Relaxed structures: Cmcm V2B3(010) on Pnnm FeAs2(101)

4 cells of V2B3(010) on 1 of FeAs2(101), with [001] along [010]; the film is strained by +0.3% and −1.1% in the plane and +0.3% along its normal. The learned potential PET-MAD placed the film on the substrate, for up to three pairs of terminations. DFT then relaxed up to 6 Å on each side of the interface, with the rest of the substrate held and the rest of the film rigid, and the same atoms of each slab alone.

The strained slab of Cmcm V2B3(010) alone (48 B and 32 V atoms), relaxed in r2SCAN+rVV10:
80
Lattice="5.9521 0 0 0 5.9724 0 0 0 30.24" pbc="T T F"
V 2.256 2.123 6.826
V 5.232 2.123 6.826
V 2.256 5.109 6.826
V 5.232 5.109 6.826
B 0.768 0.629 7.396
B 3.744 0.629 7.396
B 0.768 3.616 7.396
B 3.744 3.616 7.396
B 2.256 0.63 8.336
B 5.232 0.63 8.336
B 2.256 3.616 8.336
B 5.232 3.616 8.336
V 0.768 2.123 9.244
V 3.744 2.123 9.244
V 0.768 5.109 9.244
V 3.744 5.109 9.244
B 2.256 0.629 10.089
B 5.232 0.629 10.089
B 2.256 3.616 10.089
B 5.232 3.616 10.089
B 0.768 0.629 10.954
B 3.744 0.629 10.954
B 0.768 3.616 10.954
B 3.744 3.616 10.954
V 2.256 2.123 11.819
V 5.232 2.123 11.819
V 2.256 5.109 11.819
V 5.232 5.109 11.819
B 0.768 0.629 12.683
B 3.744 0.629 12.683
B 0.768 3.616 12.683
B 3.744 3.616 12.683
B 2.256 0.629 13.623
B 5.232 0.629 13.623
B 2.256 3.616 13.623
B 5.232 3.616 13.623
V 0.768 2.123 14.296
V 3.744 2.123 14.296
V 0.768 5.109 14.296
V 3.744 5.109 14.296
V 2.256 0.629 15.938
V 5.232 0.629 15.938
V 2.256 3.616 15.938
V 5.232 3.616 15.938
B 0.768 2.123 16.611
B 3.744 2.123 16.611
B 0.768 5.109 16.611
B 3.744 5.109 16.611
B 2.256 2.123 17.551
B 5.232 2.123 17.551
B 2.256 5.109 17.551
B 5.232 5.109 17.551
V 0.768 0.629 18.415
V 3.744 0.629 18.415
V 0.768 3.616 18.415
V 3.744 3.616 18.415
B 2.256 2.123 19.279
B 5.232 2.123 19.279
B 2.256 5.109 19.279
B 5.232 5.109 19.279
B 0.768 2.122 20.136
B 3.744 2.122 20.136
B 0.768 5.108 20.136
B 3.744 5.108 20.136
V 2.256 0.63 20.964
V 5.232 0.63 20.964
V 2.256 3.616 20.964
V 5.232 3.616 20.964
B 0.768 2.122 21.87
B 3.744 2.122 21.87
B 0.768 5.108 21.87
B 3.744 5.108 21.87
B 2.258 2.117 22.837
B 5.234 2.117 22.837
B 2.258 5.104 22.837
B 5.234 5.104 22.837
V 0.769 0.628 23.359
V 3.745 0.628 23.359
V 0.769 3.614 23.359
V 3.745 3.614 23.359
